Relaxed structures: Fm-3m Pb(110) on Cmcm Ca3VN3(100)

3 cells of Pb(110) on 1 of Ca3VN3(100), with [001] along [001]; the film is strained by +1.7% and −2.0% in the plane and +0.0% along its normal. The learned potential PET-MAD placed the film on the substrate, for up to three pairs of terminations. DFT then relaxed up to 6 Å on each side of the interface, with the rest of the substrate held and the rest of the film rigid, and the same atoms of each slab alone.

The interface (Ca36N36Pb21V12), relaxed in r2SCAN+rVV10:
105
Lattice="5.0464 0 0 0 10.3174 0 0 0 50.4" pbc="T T F"
Ca 3.779 1.052 6.57
Ca 1.253 9.262 6.573
N 1.248 1.168 6.856
N 3.774 9.152 6.862
V 1.262 2.07 8.388
V 3.784 8.243 8.389
N 1.251 3.869 8.479
Ca 3.778 4.103 8.487
Ca 1.256 6.209 8.477
N 3.774 6.444 8.473
N 1.257 1.303 10.032
N 3.781 9.006 10.036
Ca 3.783 1.162 10.194
Ca 1.259 9.144 10.195
Ca 1.256 3.953 10.841
Ca 3.779 6.368 10.84
N 3.777 3.891 10.987
N 1.251 6.432 10.985
Ca 1.262 1.119 12.612
N 3.785 1.311 12.612
V 3.785 3.124 12.612
V 1.262 7.194 12.612
N 1.262 9.007 12.612
Ca 3.785 9.199 12.612
N 3.785 3.875 14.255
N 1.262 6.442 14.255
Ca 1.262 3.966 14.427
Ca 3.785 6.351 14.427
Ca 3.785 1.192 15.044
Ca 1.262 9.125 15.044
N 1.262 1.284 15.216
N 3.785 9.034 15.216
V 1.262 2.035 16.86
N 1.262 3.848 16.86
Ca 3.785 4.04 16.86
Ca 1.262 6.277 16.86
N 3.785 6.47 16.86
V 3.785 8.282 16.86
N 1.262 1.284 18.503
N 3.785 9.034 18.503
Ca 3.785 1.192 18.675
Ca 1.262 9.125 18.675
Ca 1.262 3.966 19.292
Ca 3.785 6.351 19.292
N 3.785 3.875 19.464
N 1.262 6.442 19.464
Ca 1.262 1.119 21.107
N 3.785 1.311 21.107
V 3.785 3.124 21.107
V 1.262 7.194 21.107
N 1.262 9.007 21.107
Ca 3.785 9.199 21.107
N 3.785 3.875 22.75
N 1.262 6.442 22.75
Ca 1.262 3.966 22.923
Ca 3.785 6.351 22.923
Ca 3.785 1.192 23.539
Ca 1.262 9.125 23.539
N 1.262 1.284 23.712
N 3.785 9.034 23.712
V 1.262 2.035 25.355
N 1.262 3.848 25.355
Ca 3.785 4.04 25.355
Ca 1.262 6.277 25.355
N 3.785 6.47 25.355
V 3.785 8.282 25.355
N 1.262 1.3 27.001
N 3.784 9.067 26.976
Ca 1.261 9.173 27.093
Ca 3.785 1.238 27.154
Ca 1.262 3.935 27.793
Ca 3.785 6.315 27.803
N 1.262 6.433 27.915
N 3.785 3.842 27.962
N 3.785 1.319 29.538
V 1.262 7.229 29.513
N 1.261 9.021 29.467
Ca 3.784 9.26 29.502
Ca 1.262 1.064 29.619
V 3.785 3.112 29.615
N 1.259 6.429 31.124
N 3.783 4.04 31.165
Ca 1.26 4.12 31.486
Ca 3.783 6.298 31.619
Pb 1.258 8.616 32.356
Pb 3.781 0.386 32.643
Pb 3.782 3.735 33.954
Pb 1.259 1.686 34.18
Pb 1.259 5.918 34.292
Pb 3.778 8.364 34.947
Pb 1.251 3.781 36.887
Pb 1.251 0.282 36.992
Pb 1.252 7.31 37.033
Pb 3.775 1.872 38.59
Pb 3.775 5.311 38.59
Pb 3.775 8.75 38.59
Pb 1.252 0.158 40.312
Pb 1.252 3.597 40.312
Pb 1.252 7.036 40.312
Pb 3.774 1.882 42.141
Pb 3.774 5.321 42.141
Pb 3.774 8.76 42.141
Pb 1.253 0.158 43.626
Pb 1.253 3.597 43.626
Pb 1.253 7.036 43.626

The strained slab of Fm-3m Pb(110) alone (Pb21), relaxed in r2SCAN+rVV10:
21
Lattice="5.0464 0 0 0 10.3174 0 0 0 24" pbc="T T F"
Pb 1.259 0.979 7.053
Pb 1.259 4.418 7.053
Pb 1.259 7.857 7.053
Pb 3.782 2.697 8.491
Pb 3.782 6.136 8.491
Pb 3.782 9.575 8.491
Pb 1.259 0.977 10.271
Pb 1.259 4.416 10.271
Pb 1.259 7.855 10.271
Pb 3.782 2.695 12.022
Pb 3.782 6.134 12.022
Pb 3.782 9.573 12.022
Pb 1.259 0.981 13.743
Pb 1.259 4.42 13.743
Pb 1.259 7.859 13.743
Pb 3.781 2.705 15.573
Pb 3.781 6.144 15.573
Pb 3.781 9.583 15.573
Pb 1.26 0.981 17.057
Pb 1.26 4.42 17.057
Pb 1.26 7.859 17.057
